Relaxed structures from a DFT study of interstitial H near the interface of SiO2 on Si0.75Ge0.25(001) strained to Si

They can include metastable forms and reference structures, such as a clean host or a free molecule. Learned potentials proposed many of the starting structures, and made any amorphous part.

A periodic cell (Ge20H7O69Si113, charge -1), relaxed in HSE06:
209
Lattice="10.8886 0 0 0 10.8886 0 0.5327 0.1803 30.2467" pbc="T T T"
O 2.832 8.207 0.196
O 8.362 2.703 0.303
Si 4.446 4.164 0.599
Si 1.672 7.105 0.604
Si 1.292 1.243 0.712
Si 3.956 9.322 0.657
Si 7.265 1.576 0.768
Si 9.473 3.789 0.843
Si 7.469 7.355 0.776
Si 9.16 9.076 0.776
Si 2.853 5.436 1.845
Si 2.836 0.031 1.996
Si 5.688 2.786 2.038
Si 8.338 5.516 1.988
Si 0.114 8.192 1.993
Si 5.605 8.2 1.953
Si 8.305 10.848 2.091
Si 0.078 2.607 2.173
Si 4.23 1.416 3.32
Si 1.536 4.074 3.304
Si 4.219 6.788 3.27
Si 7.007 4.148 3.399
Si 9.713 6.8 3.39
Si 1.482 9.549 3.362
Si 6.874 9.552 3.409
Si 9.632 1.282 3.509
Si 2.896 2.768 4.709
Ge 5.547 5.451 4.745
Si 2.887 8.177 4.665
Si 8.314 8.191 4.713
Ge 5.523 0.029 4.781
Si 8.327 2.757 4.772
Ge 0.165 5.403 4.755
Ge 0.131 10.826 4.844
Ge 1.532 1.405 6.147
Ge 1.548 6.835 6.131
Ge 6.955 6.846 6.146
Si 4.168 9.511 6.14
Ge 6.945 1.414 6.171
Si 4.203 4.086 6.159
Si 9.677 4.061 6.173
Si 9.619 9.482 6.195
Si 5.561 2.764 7.545
Si 8.318 5.434 7.514
Si 2.881 5.452 7.543
Si 5.553 8.204 7.526
Si 11.015 8.158 7.528
Si 2.856 10.882 7.528
Si 8.302 10.892 7.546
Si 0.136 2.732 7.556
Si 4.194 1.392 8.864
Si 9.645 1.379 8.913
Si 1.522 4.077 8.891
Si 6.961 4.091 8.892
Si 4.211 6.842 8.906
Si 9.659 6.799 8.875
Si 1.487 9.521 8.88
Si 6.924 9.544 8.892
Si 8.302 8.171 10.212
Si 2.891 2.748 10.262
Si 8.306 2.756 10.286
Ge 5.582 5.449 10.281
Ge 11.01 5.414 10.266
Si 2.855 8.21 10.271
Ge 5.532 10.921 10.265
Ge 11.003 10.867 10.287
Si 9.6 9.481 11.637
Ge 1.539 1.382 11.671
Ge 6.895 1.43 11.701
Si 4.223 4.081 11.684
Si 9.658 4.076 11.697
Ge 1.515 6.805 11.673
Ge 6.98 6.844 11.69
Si 4.165 9.581 11.675
Si 11.042 2.732 13.035
Si 10.934 8.119 13.007
Si 5.554 8.25 12.986
Si 8.233 10.834 12.976
Si 2.915 5.44 13.06
Si 8.336 5.443 13.088
Si 2.86 10.916 13.128
Si 5.535 2.8 13.155
Si 9.616 1.303 14.238
Si 1.417 9.45 14.311
Si 1.552 4.068 14.398
Si 4.264 6.901 14.358
Si 6.879 9.543 14.411
Si 4.178 1.439 14.55
Si 6.975 4.152 14.493
Si 9.639 6.814 14.493
Si 10.889 10.765 15.583
Si 8.38 2.665 15.677
Si 2.803 8.172 15.688
Ge 11.088 5.421 15.803
Ge 5.764 5.761 15.83
Si 8.251 8.228 15.793
Si 3.006 2.981 15.941
Ge 5.581 10.937 15.881
O 1.049 0.88 16.341
Si 10.075 3.624 16.969
Si 7.3 1.185 17.129
Si 4.195 4.617 17.063
Si 1.806 6.592 17.113
Si 3.954 9.64 17.066
Si 9.401 9.765 17.074
O 2.303 2.632 17.437
Si 0.799 2.01 17.473
Ge 6.914 7.208 17.495
O 3.018 5.62 17.629
O 8.363 10.924 17.621
H 3.019 10.572 17.749
O 5.02 3.998 18.318
H 9.62 4.017 18.313
O 6.81 2.053 18.417
O 1.091 7.237 18.42
O 9.989 8.982 18.385
Si 5.315 8.609 18.603
O 11.199 1.248 18.811
Si 6.324 3.444 19.085
O 7.545 4.517 19.112
O 9.58 6.45 19.167
Si 10.623 7.701 19.16
Si 8 6.066 19.37
O 5.916 9.897 19.439
O 4.7 7.595 19.735
Si 10.932 1.256 20.408
O 5.857 3.165 20.582
O 11.026 8.172 20.646
O 9.346 1.216 20.78
O 0.712 2.611 20.932
O 7.724 6.385 20.937
Si 5.628 10.458 20.94
O 4.664 0.857 20.992
O 0.695 10.783 21.009
O 3.288 3.026 21.263
Si 4.521 7.731 21.348
Si 4.748 2.402 21.469
O 7.037 10.912 21.548
Si 10.909 9.445 21.642
O 1.593 4.984 21.664
O 3.014 7.292 21.709
O 4.873 9.267 21.742
Si 1.81 3.372 21.833
Si 8.582 0.273 21.876
O 9.33 9.729 21.854
O 5.51 6.765 22.153
Si 7.011 6.234 22.4
Si 2.338 6.099 22.573
O 6.956 4.69 22.881
O 5.294 2.572 22.976
O 0.715 9.141 23.05
O 8.698 0.941 23.323
O 1.573 2.824 23.323
O 3.493 5.288 23.354
O 7.709 7.151 23.519
O 1.364 6.713 23.681
Si 6.228 3.591 23.832
H 1.926 3.281 24.093
Si 0.637 8.039 24.238
O 7.31 2.722 24.636
O 10.029 7.632 24.562
Si 8.068 1.303 24.765
O 5.291 4.336 24.908
Si 3.895 5.13 24.906
Si 8.494 7.358 24.942
O 6.993 0.153 25.194
O 2.684 4.25 25.542
O 1.367 8.622 25.536
O 4.078 6.58 25.57
O 8.03 8.722 25.701
O 9.303 1.446 25.783
O 8.252 6.107 25.885
O 5.469 8.841 25.947
H 10.158 4.926 25.961
Si 6.838 9.709 26.117
H 2.838 10.581 26.13
O 0.721 2.688 26.461
Si 4.612 7.649 26.664
Si 2.178 9.4 26.698
Si 1.97 3.62 26.862
Si 10.111 2.227 26.959
Si 9.11 5.153 27.031
O 3.304 8.377 27.295
O 9.266 3.478 27.48
O 3.096 2.701 27.575
O 5.31 4.176 27.653
O 5.496 6.829 27.744
O 6.881 10.25 27.652
O 1.592 4.84 27.831
O 1.154 9.883 27.855
O 5.31 1.483 28.027
O 10.116 6.092 28.039
O 10.37 1.082 28.098
O 7.71 5.258 28.057
Si 4.544 2.889 28.252
Si 6.163 5.43 28.288
Si 6.13 0.285 28.739
Si 0.535 5.589 28.798
Si 11.048 10.705 28.822
O 9.943 9.687 29.447
O 1.391 6.767 29.535
H 7.742 7.29 29.589
O 5.118 10.229 29.585
O 7.212 0.974 29.716
O 4.377 3.195 29.841
O 10.987 4.506 29.925
O 5.832 5.38 29.911
H 2.384 2.33 29.959
O 0.951 0.303 30.15

A periodic cell (Ge20H7O69Si113, charge -1), relaxed in HSE06:
209
Lattice="10.8886 0 0 0 10.8886 0 0.5327 0.1803 30.2467" pbc="T T T"
O 2.837 8.195 0.187
O 8.325 2.719 0.306
Si 4.416 4.117 0.613
Si 1.679 7.095 0.604
Si 3.958 9.319 0.643
Si 1.293 1.277 0.707
Si 7.257 1.564 0.796
Si 7.476 7.383 0.793
Si 9.171 9.111 0.758
Si 9.43 3.792 0.891
Si 2.838 5.414 1.851
Si 2.83 0.034 1.978
Si 8.313 5.53 2.018
Si 0.112 8.194 1.976
Si 5.598 8.205 1.96
Si 5.675 2.77 2.057
Si 8.31 10.848 2.113
Si 0.062 2.603 2.185
Si 4.216 1.402 3.33
Si 1.52 4.068 3.318
Si 4.217 6.774 3.268
Si 6.988 4.145 3.416
Si 9.713 6.81 3.394
Si 1.482 9.546 3.351
Si 6.87 9.549 3.42
Si 9.629 1.278 3.531
Si 2.885 2.759 4.716
Si 2.883 8.169 4.658
Si 8.311 8.188 4.722
Si 8.319 2.755 4.783
Ge 0.157 5.405 4.763
Ge 5.534 5.446 4.761
Ge 0.136 10.814 4.849
Ge 5.517 10.911 4.791
Ge 1.549 6.83 6.135
Si 4.165 9.497 6.143
Ge 1.53 1.393 6.156
Ge 6.94 1.407 6.181
Si 4.194 4.074 6.168
Si 9.672 4.056 6.18
Ge 6.955 6.837 6.153
Si 9.619 9.476 6.202
Si 2.876 5.443 7.549
Si 8.315 5.425 7.523
Si 11.014 8.149 7.534
Si 5.552 8.193 7.531
Si 2.856 10.868 7.534
Si 0.133 2.723 7.56
Si 5.557 2.755 7.553
Si 8.301 10.884 7.551
Si 4.194 1.377 8.871
Si 9.645 1.368 8.918
Si 1.52 4.065 8.896
Si 6.96 4.079 8.9
Si 4.213 6.829 8.911
Si 9.661 6.787 8.881
Si 1.488 9.509 8.887
Si 6.925 9.531 8.896
Si 8.304 8.157 10.216
Si 2.891 2.735 10.267
Si 8.306 2.742 10.293
Ge 5.582 5.435 10.288
Ge 11.011 5.401 10.274
Si 2.857 8.196 10.275
Ge 5.533 10.907 10.271
Ge 11.003 10.855 10.293
Si 9.603 9.466 11.642
Ge 1.542 1.366 11.676
Ge 6.898 1.413 11.707
Si 4.226 4.062 11.689
Si 9.661 4.059 11.703
Ge 1.521 6.789 11.678
Ge 6.985 6.828 11.696
Si 4.17 9.563 11.68
Si 11.044 2.713 13.04
Si 10.94 8.103 13.009
Si 5.559 8.232 12.992
Si 8.232 10.813 12.983
Si 2.921 5.424 13.065
Si 8.341 5.426 13.094
Si 2.865 10.898 13.132
Si 5.54 2.781 13.161
Si 9.616 1.282 14.24
Si 1.427 9.43 14.316
Si 1.56 4.048 14.398
Si 4.276 6.878 14.366
Si 6.884 9.519 14.421
Si 6.981 4.132 14.499
Si 9.647 6.797 14.494
Si 4.186 1.415 14.555
Si 10.901 10.752 15.584
Si 8.386 2.646 15.682
Si 2.815 8.151 15.691
Ge 11.095 5.403 15.799
Ge 5.779 5.741 15.84
Si 8.263 8.207 15.799
Si 3.018 2.963 15.94
Ge 5.584 10.911 15.892
O 1.063 0.888 16.302
Si 10.085 3.609 16.967
Si 7.305 1.163 17.135
Si 4.21 4.591 17.072
Si 1.817 6.568 17.109
Si 3.967 9.604 17.085
Si 9.416 9.747 17.078
O 2.316 2.615 17.429
Si 0.81 1.995 17.464
Ge 6.942 7.172 17.513
O 3.031 5.6 17.619
O 8.369 10.899 17.614
H 3.027 10.534 17.762
O 5.038 3.974 18.318
H 9.625 4.006 18.305
O 6.814 2.023 18.419
O 1.099 7.217 18.407
O 9.992 8.947 18.379
Si 5.339 8.568 18.62
O 11.187 1.208 18.767
Si 6.324 3.406 19.108
O 7.553 4.476 19.13
O 9.597 6.422 19.179
Si 10.638 7.676 19.161
Si 8.027 6.014 19.398
O 5.938 9.861 19.438
O 4.751 7.543 19.753
Si 10.958 1.281 20.381
O 5.852 3.113 20.595
O 11.051 8.167 20.633
O 9.36 1.198 20.736
O 0.72 2.642 20.852
Si 5.648 10.425 20.943
O 4.672 0.806 20.981
O 7.776 6.303 20.979
O 0.722 10.79 20.956
O 3.269 2.994 21.205
Si 4.556 7.684 21.369
Si 4.695 2.362 21.457
O 7.066 10.877 21.54
O 1.621 4.956 21.63
Si 10.956 9.463 21.603
O 3.046 7.264 21.714
Si 8.613 0.263 21.836
O 4.924 9.219 21.753
Si 1.797 3.306 21.927
O 9.376 9.726 21.854
O 5.565 6.729 22.174
Si 7.031 6.123 22.42
Si 2.345 6.044 22.547
O 6.962 4.577 22.89
O 5.259 2.5 22.97
O 0.796 9.163 22.997
O 8.725 0.951 23.281
O 3.546 5.315 23.341
O 1.638 2.849 23.382
O 7.74 6.973 23.603
O 1.378 6.707 23.662
Si 6.191 3.493 23.833
H 10.511 3.706 23.856
H 9.837 4.026 23.965
Si 0.694 8.063 24.171
O 10.05 7.752 24.501
Si 8.106 1.234 24.73
O 7.223 2.582 24.68
O 5.309 4.306 24.913
Si 3.935 5.151 24.875
Si 8.61 7.238 24.939
O 7.203 10.839 25.186
O 4.196 6.624 25.502
O 1.377 8.644 25.5
O 2.752 4.433 25.674
O 9.336 1.452 25.752
O 8.728 5.849 25.777
O 7.981 8.397 25.894
O 5.469 8.884 26.015
H 2.859 10.606 26.116
Si 6.921 9.589 26.174
O 0.786 2.7 26.417
Si 4.586 7.674 26.648
Si 2.167 9.434 26.657
Si 2.06 3.591 26.827
Si 10.186 2.251 26.856
O 9.374 3.618 27.228
Si 9.002 5.198 27.227
O 3.261 8.377 27.271
O 3.179 2.631 27.507
O 5.376 4.15 27.668
O 6.98 10.201 27.687
O 5.424 6.842 27.78
O 1.114 9.942 27.791
O 1.639 4.683 27.95
O 10.232 6.024 27.92
O 5.402 1.454 28.006
O 10.363 1.185 28.087
O 7.653 5.395 28.097
Si 4.599 2.838 28.224
Si 6.065 5.462 28.335
Si 6.185 0.242 28.74
Si 0.597 5.523 28.817
Si 11.042 10.774 28.784
O 9.941 9.76 29.434
O 1.405 6.737 29.527
H 7.733 7.312 29.609
O 5.137 10.202 29.564
O 7.235 0.939 29.746
O 4.41 3.152 29.814
O 10.878 4.538 29.934
O 5.79 5.377 29.945
H 2.385 2.408 29.994
O 0.976 0.359 30.095

A periodic cell (Ge40H13O138Si226, charge +1), relaxed in HSE06:
417
Lattice="10.8886 10.8886 0 -10.8886 10.8886 0 0.5327 0.1803 30.2467" pbc="T T T"
O -8.062 8.196 0.169
O 2.828 8.194 0.172
O -2.556 2.709 0.276
O -2.556 13.594 0.267
Si 1.672 7.1 0.615
Si -6.943 9.315 0.647
Si 3.948 9.315 0.648
Si -6.468 15.009 0.649
Si 4.424 15.007 0.64
Si 1.674 17.989 0.62
Si -9.594 12.16 0.719
Si 1.296 12.168 0.718
Si -3.422 7.372 0.786
Si -1.729 9.103 0.764
Si -3.627 12.449 0.783
Si 7.26 12.45 0.783
Si -3.421 18.268 0.791
Si -1.728 19.996 0.766
Si -1.444 3.778 0.862
Si -1.442 14.666 0.851
Si 2.833 5.42 1.861
Si 2.838 16.308 1.859
Si -2.564 5.519 1.996
Si -5.295 8.202 1.955
Si 0.105 8.2 1.982
Si 5.592 8.203 1.961
Si -8.059 10.919 1.985
Si 2.827 10.918 1.983
Si -2.56 16.408 1.989
Si 0.105 19.09 1.984
Si -2.582 10.846 2.109
Si 8.306 10.849 2.111
Si -5.203 13.647 2.062
Si 5.685 13.65 2.062
Si 0.066 2.607 2.183
Si 0.065 13.501 2.181
Si 1.519 4.067 3.32
Si -6.675 6.781 3.269
Si 4.214 6.78 3.27
Si -6.673 12.29 3.331
Si 4.214 12.292 3.328
Si 1.52 14.96 3.32
Si -3.891 4.144 3.408
Si -1.182 6.806 3.387
Si -9.41 9.548 3.355
Si -4.025 9.549 3.414
Si 1.478 9.548 3.353
Si 6.865 9.551 3.417
Si -3.887 15.034 3.403
Si -1.18 17.694 3.386
Si -1.264 12.175 3.521
Si 9.626 12.172 3.524
Si -8.011 8.17 4.667
Si -2.585 8.186 4.719
Si 2.876 8.169 4.665
Si -8.007 13.646 4.72
Si 2.881 13.646 4.719
Ge -5.347 16.337 4.748
Si -2.585 19.074 4.719
Si -2.573 2.754 4.785
Ge 0.154 5.408 4.759
Ge 0.132 10.824 4.841
Ge -5.372 10.913 4.789
Ge 5.515 10.914 4.788
Si -2.574 13.643 4.784
Ge 0.154 16.298 4.76
Ge 5.54 16.339 4.75
Ge 0.132 21.711 4.844
Ge 1.541 6.828 6.135
Si -6.725 9.504 6.139
Si 4.162 9.503 6.137
Ge 1.541 17.718 6.137
Si -1.217 4.06 6.174
Ge -3.94 6.839 6.152
Si -1.271 9.481 6.189
Ge -9.365 12.282 6.157
Ge -3.955 12.297 6.18
Ge 1.522 12.282 6.156
Ge 6.933 12.297 6.179
Si -1.218 14.949 6.174
Si -6.69 14.969 6.155
Si 4.196 14.97 6.156
Ge -3.94 17.726 6.151
Si -1.271 20.368 6.19
Si -2.575 5.426 7.519
Si 2.877 5.443 7.544
Si -5.343 8.198 7.53
Si 0.118 8.154 7.529
Si 5.544 8.197 7.528
Si -8.036 10.87 7.533
Si -2.59 10.883 7.547
Si 2.852 10.869 7.532
Si 8.298 10.883 7.546
Si -5.338 13.649 7.55
Si 5.55 13.649 7.549
Si -2.576 16.314 7.52
Si 2.876 16.331 7.546
Si 0.117 19.043 7.532
Si 0.127 2.728 7.559
Si 0.126 13.616 7.559
Si 1.519 4.068 8.89
Si -1.236 6.794 8.875
Si 4.204 6.835 8.906
Si -3.967 9.534 8.892
Si 1.483 9.51 8.88
Si 6.92 9.533 8.89
Si -6.703 12.274 8.866
Si -1.252 12.262 8.913
Si 4.186 12.271 8.864
Si 9.637 12.263 8.911
Si -3.933 14.97 8.894
Si 1.517 14.955 8.89
Si 6.957 14.97 8.892
Si -1.238 17.682 8.876
Si 4.205 17.724 8.906
Si 1.483 20.4 8.881
Si -2.592 8.159 10.217
Si -2.596 19.048 10.218
Ge 0.121 5.409 10.264
Si 2.847 8.198 10.276
Ge -5.36 10.916 10.263
Ge 0.11 10.86 10.283
Ge 5.529 10.913 10.262
Si -8.007 13.626 10.269
Si -2.592 13.633 10.293
Si 2.882 13.622 10.266
Si 8.299 13.634 10.292
Ge -5.311 16.33 10.281
Ge 0.118 16.296 10.265
Ge 5.58 16.33 10.279
Si 2.847 19.088 10.275
Ge 0.111 21.752 10.284
Si -1.289 9.474 11.633
Si 9.598 9.475 11.63
Si -1.232 4.068 11.691
Ge -3.912 6.83 11.691
Ge 1.512 6.792 11.678
Si -6.727 9.574 11.668
Si 4.162 9.571 11.669
Ge -9.358 12.26 11.674
Ge -4.001 12.307 11.706
Ge 1.532 12.254 11.671
Ge 6.889 12.304 11.702
Si -6.669 14.96 11.681
Si -1.235 14.956 11.691
Si 4.222 14.956 11.675
Ge -3.917 17.72 11.694
Ge 1.512 17.68 11.675
Si 0.145 2.724 13.039
Si 0.044 8.112 13.006
Si -5.343 8.238 12.981
Si 5.543 8.239 12.989
Si -2.662 10.818 12.977
Si 8.229 10.819 12.977
Si 0.144 13.607 13.03
Si 0.043 19.001 13
Si -2.553 5.428 13.086
Si 2.913 5.426 13.067
Si -8.032 10.905 13.126
Si 2.857 10.9 13.127
Si -2.557 16.317 13.087
Si 2.915 16.31 13.057
Si -5.364 13.677 13.159
Si 5.528 13.673 13.154
Si -1.281 12.179 14.233
Si 9.61 12.178 14.236
Si 1.42 9.436 14.312
Si 1.419 20.326 14.304
Si 1.548 4.057 14.403
Si 4.252 6.893 14.366
Si -4.019 9.527 14.408
Si 6.875 9.528 14.409
Si 1.552 14.935 14.388
Si 4.261 17.773 14.351
Si -1.251 6.805 14.485
Si 4.173 12.309 14.547
Si -3.92 15.025 14.489
Si 6.976 15.017 14.483
Si -1.249 17.691 14.479
Si -6.721 12.314 14.553
Si 0.003 10.759 15.575
Si 10.898 10.76 15.576
Si 2.797 8.163 15.709
Si -2.521 13.536 15.675
Si 8.374 13.535 15.68
Si 2.8 19.042 15.681
Ge 0.199 5.422 15.805
Ge -5.121 5.738 15.818
Ge 5.76 5.748 15.833
Si -2.638 8.218 15.789
Si 8.262 8.22 15.786
Ge 0.201 16.297 15.785
Si 3.006 2.975 15.945
Ge -5.321 10.913 15.885
Ge 5.579 10.92 15.886
Si 3.011 13.858 15.932
O 1.064 0.894 16.301
O 1.061 11.773 16.306
Si -0.822 14.511 16.948
Si -0.821 3.626 16.957
Si 4.186 4.617 17.076
Si 1.796 6.588 17.132
Si -6.937 9.602 17.075
Si 3.962 9.623 17.086
Si -1.493 9.763 17.066
Si 9.409 9.76 17.071
Si -3.603 12.056 17.121
Si 7.296 12.055 17.131
Si 4.201 15.492 17.059
Si 1.81 17.458 17.095
Si 0.797 2.018 17.435
O 2.305 2.63 17.447
Si 0.8 12.909 17.429
O 2.306 13.52 17.433
Ge -3.957 7.164 17.484
Ge 6.931 7.188 17.485
O -2.53 10.918 17.626
O 8.365 10.909 17.627
O 3.023 16.495 17.625
O 3.009 5.616 17.652
H -7.864 10.522 17.789
H 3.038 10.55 17.793
H -1.265 3.997 18.312
O -5.887 14.884 18.346
H -1.263 14.886 18.303
O 5.017 14.873 18.325
O -0.916 8.976 18.387
O -4.099 12.918 18.42
O 6.801 12.911 18.429
O 1.097 18.106 18.406
O -0.901 19.853 18.386
O 1.088 7.236 18.453
Si -5.564 8.538 18.585
Si 5.341 8.579 18.605
O 0.296 1.241 18.763
O 0.31 12.141 18.769
Si -4.579 14.309 19.08
Si 6.309 14.3 19.092
Si -0.257 18.569 19.138
O -3.352 4.477 19.157
O -1.309 6.436 19.193
Si -0.283 7.7 19.16
O -3.354 15.374 19.15
O -1.298 17.313 19.175
Si -2.886 6.028 19.374
O -4.968 9.837 19.423
Si -2.876 16.925 19.355
O 5.933 9.864 19.459
O -6.134 7.526 19.756
O 4.767 7.547 19.759
Si 0.035 1.252 20.348
Si 0.03 12.168 20.346
O -5.053 14.002 20.588
O 5.816 14.005 20.587
O 0.153 19.041 20.629
O 0.073 8.204 20.66
O -1.565 12.114 20.713
O 9.342 12.098 20.74
O 0.702 2.607 20.892
Si -5.259 10.39 20.911
O 0.648 13.531 20.911
O -3.143 6.334 20.964
Si 5.644 10.424 20.952
O -10.187 10.788 20.953
O 0.686 10.821 20.975
O -6.246 11.666 20.983
O 4.641 11.683 21.021
O -3.12 17.217 20.958
O -7.611 13.86 21.333
O 3.239 13.855 21.262
Si -6.319 7.668 21.36
Si 4.578 7.689 21.36
Si -6.162 13.208 21.431
O -3.855 10.883 21.514
Si 4.705 13.239 21.46
O 1.607 4.972 21.641
Si 0.036 9.492 21.629
O 7.043 10.914 21.565
O 1.59 15.874 21.647
Si 0.04 20.338 21.583
O 3.059 7.274 21.717
O 3.05 18.162 21.725
Si 1.776 3.353 21.817
O -5.954 9.201 21.763
O 4.949 9.209 21.783
O 9.35 9.723 21.834
Si -2.327 11.207 21.811
Si 8.598 11.154 21.838
Si 1.77 14.256 21.805
O -1.516 9.83 21.994
O -5.353 6.694 22.201
O 5.543 6.691 22.191
Si -3.861 6.118 22.401
Si -3.843 17.049 22.387
Si 2.339 6.092 22.543
Si 2.335 16.979 22.559
O -3.9 4.564 22.868
O -3.891 15.472 22.88
O 0.812 9.18 23
O -5.574 13.345 22.966
O 5.215 13.426 22.986
O 0.771 20.061 22.986
O -2.342 12.039 23.221
O 1.477 2.847 23.316
O 8.743 11.835 23.286
O 1.489 13.738 23.308
O 3.485 5.272 23.352
O 3.473 16.149 23.354
O -3.154 6.967 23.591
O -3.148 17.864 23.593
O 1.355 6.712 23.654
O 1.351 17.608 23.665
Si 6.207 14.393 23.822
Si -4.768 14.466 23.753
H 1.955 14.138 24.047
H 1.871 3.283 24.074
Si 0.683 8.083 24.175
Si 0.677 18.98 24.174
O -0.852 7.777 24.481
O -0.848 18.649 24.513
Si -2.769 12.035 24.74
Si 8.098 12.104 24.73
O 7.213 13.454 24.662
O -3.743 13.512 24.831
Si 3.874 5.152 24.898
Si -2.281 7.225 24.924
O -5.604 15.218 24.888
O 5.337 15.243 24.891
Si 3.926 16.01 24.885
Si -2.288 18.133 24.94
O -3.701 10.807 25.168
O 7.194 10.817 25.17
O 1.382 8.637 25.5
O 1.384 19.559 25.484
O 2.705 4.255 25.555
O 4.076 6.586 25.57
O 2.747 15.108 25.55
O 4.059 17.46 25.565
O -2.128 5.837 25.748
O 9.33 12.348 25.745
O -1.558 12.369 25.712
H -3.81 13.872 25.73
O -2.169 16.716 25.743
O -2.917 8.385 25.883
O 7.957 8.38 25.899
O -5.446 8.824 25.973
O 5.45 8.837 25.979
H -8.034 10.623 26.123
H 2.844 10.61 26.101
Si -4.007 9.533 26.182
Si 6.892 9.575 26.17
O 0.772 2.69 26.416
O 0.759 13.614 26.419
Si -6.353 7.652 26.667
Si 4.553 7.676 26.676
Si 2.151 9.448 26.666
Si -8.74 9.457 26.667
Si -0.731 2.241 26.879
Si 2.033 3.582 26.869
Si -0.719 13.146 26.881
Si 2.061 14.472 26.863
O -1.518 3.624 27.212
Si -1.899 5.203 27.223
O -1.593 14.496 27.16
Si -1.893 16.108 27.22
O -7.648 8.401 27.28
O 3.247 8.403 27.29
O -7.718 13.545 27.538
O 3.141 13.511 27.567
O -5.49 15.019 27.646
O -3.955 10.201 27.655
O 6.934 10.192 27.669
O 5.317 15.041 27.656
O -5.493 6.832 27.773
O 5.4 6.823 27.771
O 1.08 9.97 27.764
O 1.084 20.854 27.774
O 1.638 4.776 27.861
O -0.684 6.037 27.924
O 1.668 15.671 27.854
O -0.652 16.906 27.888
O -3.273 5.389 28.04
O 5.381 12.34 27.995
O -5.487 12.351 27.973
O -0.571 12.063 28.066
O 10.341 12.075 28.098
O -3.25 16.294 28.065
Si -6.288 13.728 28.256
Si 4.587 13.718 28.26
Si 6.037 16.338 28.335
Si -4.832 16.348 28.35
Si -4.726 11.13 28.744
Si 6.165 11.13 28.745
Si 0.583 5.544 28.813
Si 0.131 10.773 28.797
Si 11.022 10.774 28.803
Si 0.606 16.424 28.805
O -0.962 9.757 29.427
O 9.929 9.751 29.431
O 1.394 6.742 29.527
O -5.779 10.21 29.549
O 1.39 17.623 29.536
H -3.165 7.313 29.598
O 5.117 10.201 29.556
H -3.17 18.213 29.603
O -3.657 11.838 29.71
O 7.23 11.834 29.721
O -6.471 14.049 29.824
O 4.417 14.036 29.836
O -0.002 15.356 29.838
O 0.01 4.485 29.872
O -5.097 16.253 29.943
O 5.793 16.252 29.938
H 2.387 2.393 29.993
H 2.391 13.296 30.003
O -9.916 11.251 30.091
O 0.963 11.279 30.072
